Relaxed surfaces of NiRh2S4 (Fd-3m)

Miller indices refer to the conventional cell with roughly a = 9.7 Å. A slab's termination, or an adsorbate's site, needn't be the most stable one. Unless it was free, the lattice is the bulk crystal's, which may come from another functional.

A (100) slab (8 Ni, 16 Rh and 32 S atoms), relaxed in RPBE with the first 28 atoms held:
56
Lattice="6.9339 0 0 0 13.8674 0 0 0 22.9786" pbc="T T F"
Ni 0 1.734 9.621
Ni 0 8.667 9.621
S 3.467 3.55 10.789
Rh 1.733 5.2 10.847
Rh 5.2 5.2 10.847
S 3.467 6.851 10.789
S 3.467 10.483 10.789
Rh 1.733 12.134 10.847
Rh 5.2 12.134 10.847
S 3.467 13.785 10.789
S 0 3.55 10.906
S 0 6.851 10.906
S 0 10.483 10.906
S 0 13.785 10.906
Ni 3.467 1.733 12.073
Ni 3.467 8.667 12.073
S 1.651 5.201 13.24
S 5.283 5.201 13.24
S 1.651 12.134 13.24
S 5.283 12.134 13.24
Rh 0 0 13.299
Rh 0 3.467 13.299
Rh 0 6.934 13.299
Rh 0 10.401 13.299
S 1.651 1.734 13.357
S 5.283 1.734 13.357
S 1.651 8.667 13.357
S 5.283 8.667 13.357
S 1.922 5.212 8.076
S 5.012 5.212 8.076
S 1.922 12.146 8.076
S 5.012 12.146 8.076
Rh 3.467 0.064 8.544
S 1.865 1.741 8.501
S 5.069 1.741 8.501
Rh 3.467 3.419 8.549
Rh 3.467 6.998 8.544
S 1.865 8.675 8.501
S 5.069 8.675 8.501
Rh 3.467 10.353 8.549
Ni 0 5.24 8.998
Ni 0 12.173 8.998
Ni 3.467 5.201 14.51
Ni 3.467 12.135 14.51
Rh 1.794 1.734 15.599
Rh 5.14 1.734 15.599
Rh 1.794 8.668 15.599
Rh 5.14 8.668 15.599
S 3.467 0.1 15.709
S 0 0.175 15.745
S 0 3.293 15.746
S 3.467 3.369 15.709
S 3.467 7.033 15.709
S 0 7.109 15.745
S 0 10.227 15.746
S 3.467 10.303 15.709

A (100) slab (8 Ni, 16 Rh and 32 S atoms), relaxed in RPBE with the first 30 atoms held:
56
Lattice="6.9339 0 0 0 13.8674 0 0 0 22.9786" pbc="T T F"
S 1.922 5.212 6.826
S 5.012 5.212 6.826
S 1.922 12.146 6.826
S 5.012 12.146 6.826
Rh 3.467 0.064 7.294
S 1.865 1.741 7.251
S 5.069 1.741 7.251
Rh 3.467 3.419 7.299
Rh 3.467 6.998 7.294
S 1.865 8.675 7.251
S 5.069 8.675 7.251
Rh 3.467 10.353 7.299
Ni 0 5.24 7.748
Ni 0 12.173 7.748
Ni 0 1.734 8.371
Ni 0 8.667 8.371
S 3.467 3.55 9.539
S 3.467 6.851 9.539
S 3.467 10.483 9.539
S 3.467 13.785 9.539
Rh 1.733 5.2 9.597
Rh 5.2 5.2 9.597
Rh 1.733 12.134 9.597
Rh 5.2 12.134 9.597
S 0 3.55 9.656
S 0 6.851 9.656
S 0 10.483 9.656
S 0 13.785 9.656
Ni 3.467 1.733 10.823
Ni 3.467 8.667 10.823
S 1.68 1.733 12.026
S 5.254 1.733 12.026
S 1.595 5.199 11.987
S 5.339 5.199 11.987
S 1.68 8.666 12.026
S 5.254 8.666 12.026
S 1.595 12.133 11.987
S 5.339 12.133 11.987
Rh 0 0.074 12.094
Rh 0 3.39 12.092
Rh 0 7.008 12.094
Rh 0 10.324 12.092
Ni 3.467 5.199 13.202
Ni 3.467 12.133 13.202
Rh 1.779 1.732 14.27
Rh 5.155 1.732 14.27
Rh 1.779 8.666 14.27
Rh 5.155 8.666 14.27
S 3.467 0.119 14.373
S 3.467 3.346 14.373
S 3.467 7.053 14.373
S 3.467 10.28 14.373
S 0 0.174 14.543
S 0 3.292 14.542
S 0 7.108 14.543
S 0 10.225 14.542

A (100) slab with C added as an adsorbate (1 C, 8 Ni, 16 Rh and 32 S atoms), relaxed in RPBE with the first 40 atoms held:
57
Lattice="6.9339 0 0 0 13.8674 0 0 0 22.9786" pbc="T T F"
S 3.467 0.1 6.02
S 0 0.175 5.984
S 0 3.293 5.982
S 3.467 3.369 6.02
S 3.467 7.033 6.02
S 0 7.109 5.984
S 0 10.227 5.982
S 3.467 10.303 6.02
Rh 1.794 1.734 6.129
Rh 5.14 1.734 6.129
Rh 1.794 8.668 6.129
Rh 5.14 8.668 6.129
Ni 3.467 5.201 7.218
Ni 3.467 12.135 7.218
Rh 0 0 8.43
S 1.651 1.734 8.371
S 5.283 1.734 8.371
Rh 0 3.467 8.43
Rh 0 6.934 8.43
S 1.651 8.667 8.371
S 5.283 8.667 8.371
Rh 0 10.401 8.43
S 1.651 5.201 8.489
S 5.283 5.201 8.489
S 1.651 12.134 8.489
S 5.283 12.134 8.489
Ni 3.467 1.733 9.656
Ni 3.467 8.667 9.656
S 0 3.55 10.823
S 0 6.851 10.823
S 0 10.483 10.823
S 0 13.785 10.823
S 3.467 3.55 10.94
Rh 1.733 5.2 10.881
Rh 5.2 5.2 10.881
S 3.467 6.851 10.94
S 3.467 10.483 10.94
Rh 1.733 12.134 10.881
Rh 5.2 12.134 10.881
S 3.467 13.785 10.94
Ni 6.916 1.727 12.117
Ni 6.899 8.675 12.098
Ni 0.008 11.927 12.739
Ni 0.177 4.951 12.891
Rh 3.383 3.356 13.178
Rh 3.416 7.022 13.222
S 5.04 8.623 13.242
S 1.824 8.715 13.218
Rh 3.469 10.331 13.191
Rh 3.462 13.861 13.163
S 1.839 1.633 13.258
S 5.078 1.678 13.309
C 1.945 4.691 13.38
S 4.956 5.156 13.477
S 1.913 12.082 13.693
S 5.03 12.075 13.67
S 1.541 5.817 14.545

A (100) slab with C added as an adsorbate (1 C, 8 Ni, 16 Rh and 32 S atoms), relaxed in RPBE with the first 40 atoms held:
57
Lattice="6.9339 0 0 0 13.8674 0 0 0 22.9786" pbc="T T F"
S 3.467 0.1 6.02
S 0 0.175 5.984
S 0 3.293 5.982
S 3.467 3.369 6.02
S 3.467 7.033 6.02
S 0 7.109 5.984
S 0 10.227 5.982
S 3.467 10.303 6.02
Rh 1.794 1.734 6.129
Rh 5.14 1.734 6.129
Rh 1.794 8.668 6.129
Rh 5.14 8.668 6.129
Ni 3.467 5.201 7.218
Ni 3.467 12.135 7.218
Rh 0 0 8.43
S 1.651 1.734 8.371
S 5.283 1.734 8.371
Rh 0 3.467 8.43
Rh 0 6.934 8.43
S 1.651 8.667 8.371
S 5.283 8.667 8.371
Rh 0 10.401 8.43
S 1.651 5.201 8.489
S 5.283 5.201 8.489
S 1.651 12.134 8.489
S 5.283 12.134 8.489
Ni 3.467 1.733 9.656
Ni 3.467 8.667 9.656
S 0 3.55 10.823
S 0 6.851 10.823
S 0 10.483 10.823
S 0 13.785 10.823
S 3.467 3.55 10.94
Rh 1.733 5.2 10.881
Rh 5.2 5.2 10.881
S 3.467 6.851 10.94
S 3.467 10.483 10.94
Rh 1.733 12.134 10.881
Rh 5.2 12.134 10.881
S 3.467 13.785 10.94
Ni 6.727 1.739 12.113
Ni 0.006 8.649 12.125
Ni 6.915 11.596 12.761
Ni 0.518 3.995 13.083
Rh 3.471 6.82 13.169
S 5.063 8.511 13.249
Rh 3.462 10.192 13.224
Rh 3.511 13.629 13.189
Rh 3.58 3.314 13.316
S 5.187 4.98 13.31
S 1.872 8.511 13.261
C 0.963 2.269 13.415
S 5.025 1.482 13.508
S 1.88 11.897 13.713
S 5.037 11.898 13.729
S 2.119 5.051 14.072
S 2.158 1.533 14.276

A (100) slab with C added as an adsorbate (1 C, 8 Ni, 16 Rh and 32 S atoms), relaxed in RPBE with the first 30 atoms held:
57
Lattice="6.9339 0 0 0 13.8674 0 0 0 22.9786" pbc="T T F"
S 1.922 5.212 6.826
S 5.012 5.212 6.826
S 1.922 12.146 6.826
S 5.012 12.146 6.826
Rh 3.467 0.064 7.294
S 1.865 1.741 7.251
S 5.069 1.741 7.251
Rh 3.467 3.419 7.299
Rh 3.467 6.998 7.294
S 1.865 8.675 7.251
S 5.069 8.675 7.251
Rh 3.467 10.353 7.299
Ni 0 5.24 7.748
Ni 0 12.173 7.748
Ni 0 1.734 8.371
Ni 0 8.667 8.371
S 3.467 3.55 9.539
S 3.467 6.851 9.539
S 3.467 10.483 9.539
S 3.467 13.785 9.539
Rh 1.733 5.2 9.597
Rh 5.2 5.2 9.597
Rh 1.733 12.134 9.597
Rh 5.2 12.134 9.597
S 0 3.55 9.656
S 0 6.851 9.656
S 0 10.483 9.656
S 0 13.785 9.656
Ni 3.467 1.733 10.823
Ni 3.467 8.667 10.823
S 1.638 1.721 11.978
S 1.628 5.228 11.975
S 5.344 5.219 11.981
S 1.684 8.667 12.042
S 1.579 12.108 11.973
S 5.306 12.107 11.968
Rh 6.912 0.012 12.099
S 5.263 1.758 12.094
Rh 0.013 3.433 12.062
Rh 0.006 7.014 12.077
S 5.245 8.653 12.056
Rh 6.928 10.316 12.091
Ni 3.501 5.32 13.173
Ni 3.442 12.128 13.211
Rh 1.388 1.264 14.187
Rh 1.778 8.693 14.292
Rh 5.132 8.698 14.31
S 3.331 0.106 14.402
Rh 5.055 1.612 14.362
S 3.445 10.306 14.363
S 3.459 7.075 14.484
S 6.921 7.135 14.521
S 6.921 10.234 14.54
S 6.541 13.683 14.524
C 2.056 2.97 14.749
S 3.64 3.564 14.688
S 0.483 3.646 14.767

A (100) slab (8 Ni, 16 Rh and 32 S atoms), relaxed in RPBE with the first 40 atoms held:
56
Lattice="6.9339 0 0 0 13.8674 0 0 0 22.9786" pbc="T T F"
S 3.467 0.1 6.02
S 0 0.175 5.984
S 0 3.293 5.982
S 3.467 3.369 6.02
S 3.467 7.033 6.02
S 0 7.109 5.984
S 0 10.227 5.982
S 3.467 10.303 6.02
Rh 1.794 1.734 6.129
Rh 5.14 1.734 6.129
Rh 1.794 8.668 6.129
Rh 5.14 8.668 6.129
Ni 3.467 5.201 7.218
Ni 3.467 12.135 7.218
Rh 0 0 8.43
S 1.651 1.734 8.371
S 5.283 1.734 8.371
Rh 0 3.467 8.43
Rh 0 6.934 8.43
S 1.651 8.667 8.371
S 5.283 8.667 8.371
Rh 0 10.401 8.43
S 1.651 5.201 8.489
S 5.283 5.201 8.489
S 1.651 12.134 8.489
S 5.283 12.134 8.489
Ni 3.467 1.733 9.656
Ni 3.467 8.667 9.656
S 0 3.55 10.823
S 0 6.851 10.823
S 0 10.483 10.823
S 0 13.785 10.823
S 3.467 3.55 10.94
Rh 1.733 5.2 10.881
Rh 5.2 5.2 10.881
S 3.467 6.851 10.94
S 3.467 10.483 10.94
Rh 1.733 12.134 10.881
Rh 5.2 12.134 10.881
S 3.467 13.785 10.94
Ni 0 1.735 12.115
Ni 0 8.668 12.114
Ni 0 5.407 12.732
Ni 6.933 12.337 12.732
Rh 3.468 0.097 13.197
S 1.867 1.774 13.232
S 5.067 1.775 13.232
Rh 3.467 3.457 13.168
Rh 3.467 7.03 13.196
S 1.866 8.708 13.232
S 5.067 8.707 13.231
Rh 3.467 10.39 13.168
S 1.918 5.26 13.654
S 5.015 5.26 13.655
S 1.918 12.193 13.65
S 5.015 12.193 13.654

A (100) slab (12 Ni, 24 Rh and 48 S atoms), relaxed in r2SCAN with the first 28 atoms held:
84
Lattice="6.8453 0 0 0 13.6936 0 0 0 27.7024" pbc="T T F"
S 1.637 5.133 12.011
S 5.208 5.133 12.011
S 1.637 11.98 12.011
S 5.208 11.98 12.011
S 1.637 1.711 12.115
S 5.208 1.711 12.115
Rh 0 3.422 12.063
Rh 0 6.845 12.063
S 1.637 8.558 12.115
S 5.208 8.558 12.115
Rh 0 10.269 12.063
Rh 0 13.692 12.063
Ni 3.423 5.131 13.275
Ni 3.423 11.977 13.275
S 0 0.07 14.432
S 0 3.348 14.43
S 0 6.917 14.432
S 0 10.195 14.43
S 3.423 0.071 14.536
Rh 1.711 1.71 14.483
Rh 5.134 1.71 14.483
S 3.423 3.349 14.534
S 3.423 6.918 14.536
Rh 1.711 8.556 14.483
Rh 5.134 8.556 14.483
S 3.423 10.195 14.534
Ni 0 5.135 15.692
Ni 0 11.982 15.692
S 1.854 5.132 7.189
S 4.991 5.132 7.189
S 1.854 11.979 7.189
S 4.991 11.979 7.189
S 1.847 1.708 7.416
S 4.998 1.708 7.416
S 1.847 8.555 7.416
S 4.998 8.555 7.416
Rh 3.423 0.022 7.523
Rh 3.423 3.395 7.522
Rh 3.423 6.869 7.523
Rh 3.423 10.242 7.522
Ni 0 1.71 8.501
Ni 0 8.556 8.501
Rh 1.81 5.134 9.636
Rh 5.035 5.134 9.636
Rh 1.81 11.98 9.636
Rh 5.035 11.98 9.636
S 3.423 3.452 9.728
S 0 3.552 9.666
S 0 6.715 9.667
S 3.423 6.816 9.729
S 3.423 10.298 9.728
S 0 10.399 9.666
S 0 13.562 9.667
S 3.423 13.662 9.729
Ni 3.423 1.71 10.948
Ni 3.423 8.557 10.948
S 1.755 5.133 16.849
S 5.09 5.133 16.849
S 1.755 11.98 16.849
S 5.09 11.98 16.849
Rh 3.423 3.537 16.869
Rh 3.423 6.729 16.871
Rh 3.423 10.383 16.868
Rh 3.423 13.576 16.871
S 1.819 1.71 16.969
S 5.026 1.71 16.969
S 1.819 8.557 16.97
S 5.026 8.557 16.97
Ni 0 1.709 18.14
Ni 0 8.556 18.141
Ni 3.423 1.711 18.631
Ni 3.423 8.558 18.632
Rh 1.687 5.133 19.079
Rh 5.158 5.133 19.079
Rh 1.687 11.98 19.079
Rh 5.159 11.98 19.079
S 0 3.576 19.154
S 0 6.689 19.155
S 0 10.423 19.155
S 0 13.536 19.154
S 3.423 3.596 19.635
S 3.423 6.669 19.631
S 3.423 10.444 19.635
S 3.423 13.516 19.63

A (110) slab (12 Ni, 24 Rh and 48 S atoms), relaxed in r2SCAN with the first 28 atoms held:
84
Lattice="11.8565 0 0 3.9522 11.1819 0 0 0 22.9708" pbc="T T F"
S 2.019 1.427 10.593
S 11.814 4.164 10.593
S 9.923 7.018 10.593
S 7.862 9.755 10.593
S 7.947 1.427 10.741
Rh 3.952 2.795 10.667
Rh 9.88 2.795 10.667
S 5.885 4.164 10.741
S 3.995 7.018 10.741
Rh 5.928 8.386 10.667
Rh 11.856 8.386 10.667
S 13.79 9.755 10.741
Rh 8.892 0 12.378
Ni 0.988 0.696 12.378
S 10.783 1.427 12.378
S 4.94 1.487 12.378
Rh 6.916 2.795 12.378
S 8.892 4.104 12.378
S 3.05 4.164 12.378
Ni 12.844 4.895 12.378
Rh 4.94 5.591 12.378
Ni 8.892 6.287 12.378
S 6.831 7.018 12.378
S 12.844 7.078 12.378
Rh 2.964 8.386 12.378
S 4.94 9.695 12.378
S 10.954 9.755 12.378
Ni 8.892 10.486 12.378
S 8.305 0.902 7.266
S 2.169 1.515 7.291
S 11.664 4.076 7.291
S 5.528 4.689 7.266
S 4.353 6.493 7.266
S 10.073 7.106 7.291
S 7.712 9.667 7.291
S 13.432 10.28 7.266
Rh 9.87 2.593 7.441
Rh 3.962 2.998 7.441
Rh 5.918 8.184 7.441
Rh 11.867 8.589 7.441
S 4.871 1.462 8.899
S 8.961 4.129 8.899
S 12.776 7.053 8.899
S 5.009 9.72 8.899
Rh 2.964 0 8.971
Ni 6.901 0.703 8.972
S 10.942 1.457 9.016
Rh 0.988 2.795 8.969
S 2.89 4.133 9.016
Ni 6.932 4.888 8.972
Rh 10.868 5.591 8.971
Ni 2.949 6.294 8.972
S 6.99 7.048 9.016
Rh 8.892 8.386 8.969
S 10.795 9.724 9.016
Ni 14.836 10.479 8.972
S 7.985 1.448 14.003
S 5.848 4.143 14.003
S 4.033 7.039 14.003
S 13.752 9.734 14.003
S 1.982 1.403 14.1
Rh 3.891 2.752 14.148
Rh 9.941 2.839 14.148
S 11.85 4.188 14.1
S 9.887 6.994 14.1
Rh 11.796 8.343 14.148
Rh 5.989 8.429 14.148
S 7.898 9.779 14.1
Rh 2.964 0 15.542
Ni 6.749 0.58 15.543
Rh 0.988 2.795 15.545
Ni 7.083 5.011 15.543
Rh 10.868 5.591 15.542
Ni 2.797 6.171 15.543
Rh 8.892 8.386 15.545
Ni 14.988 10.602 15.543
S 4.795 1.362 15.878
S 10.948 1.526 15.876
S 2.885 4.065 15.876
S 9.038 4.229 15.878
S 12.699 6.953 15.878
S 6.996 7.117 15.876
S 10.789 9.656 15.876
S 5.085 9.82 15.878

A (311) slab (8 Ni, 16 Rh and 32 S atoms, net moment 0.7 μB), relaxed in r2SCAN with the first 23 atoms held:
56
Lattice="6.8453 0 0 3.4227 11.3552 0 0 0 25.333" pbc="T T F"
S 1.637 0.538 10.771
S 5.208 0.538 10.771
S 3.423 6.282 10.803
S 6.845 6.238 10.898
Ni 3.423 4.133 11.183
Rh 6.845 2.065 11.548
Rh 5.134 7.743 11.548
Rh 8.557 7.743 11.548
Ni 6.845 11.352 11.914
S 3.423 9.247 12.199
S 1.637 3.592 12.325
S 5.208 3.592 12.325
S 6.845 9.204 12.294
Rh 6.845 5.162 13.008
S 6.845 1.12 13.722
S 5.208 6.731 13.69
S 8.483 6.731 13.69
S 3.423 1.076 13.817
Ni 3.423 10.326 14.102
Rh 1.711 2.581 14.467
Rh 5.134 2.581 14.467
Rh 6.845 8.258 14.467
Ni 3.423 6.191 14.833
Rh 3.423 4.044 7.547
S 3.423 0.119 7.868
S 6.845 0.13 7.926
S 1.835 5.577 7.956
S 5.01 5.577 7.956
Ni 6.845 9.419 8.472
Rh 1.746 1.5 8.706
Rh 5.1 1.5 8.706
Rh 3.423 7.085 8.682
Ni 6.845 5.151 8.982
S 6.845 2.963 9.291
S 3.423 2.943 9.409
S 5.005 8.756 9.372
S 8.685 8.756 9.372
Rh 3.423 10.384 10.121
S 3.423 4.042 15.098
S 6.845 4.039 15.079
S 5.182 9.75 15.243
S 8.509 9.75 15.243
Rh 6.845 11.283 15.886
S 1.869 1.577 16.668
S 4.976 1.577 16.668
S 6.845 7.36 16.727
S 3.423 6.986 16.833
Ni 6.845 5.185 16.929
Rh 3.423 3.4 17.248
Rh 4.955 8.77 17.293
Rh 8.735 8.77 17.293
Ni 6.845 0.919 17.485
S 1.853 4.89 17.811
S 4.992 4.89 17.811
S 6.845 10.039 17.948
S 3.423 10.267 18.15
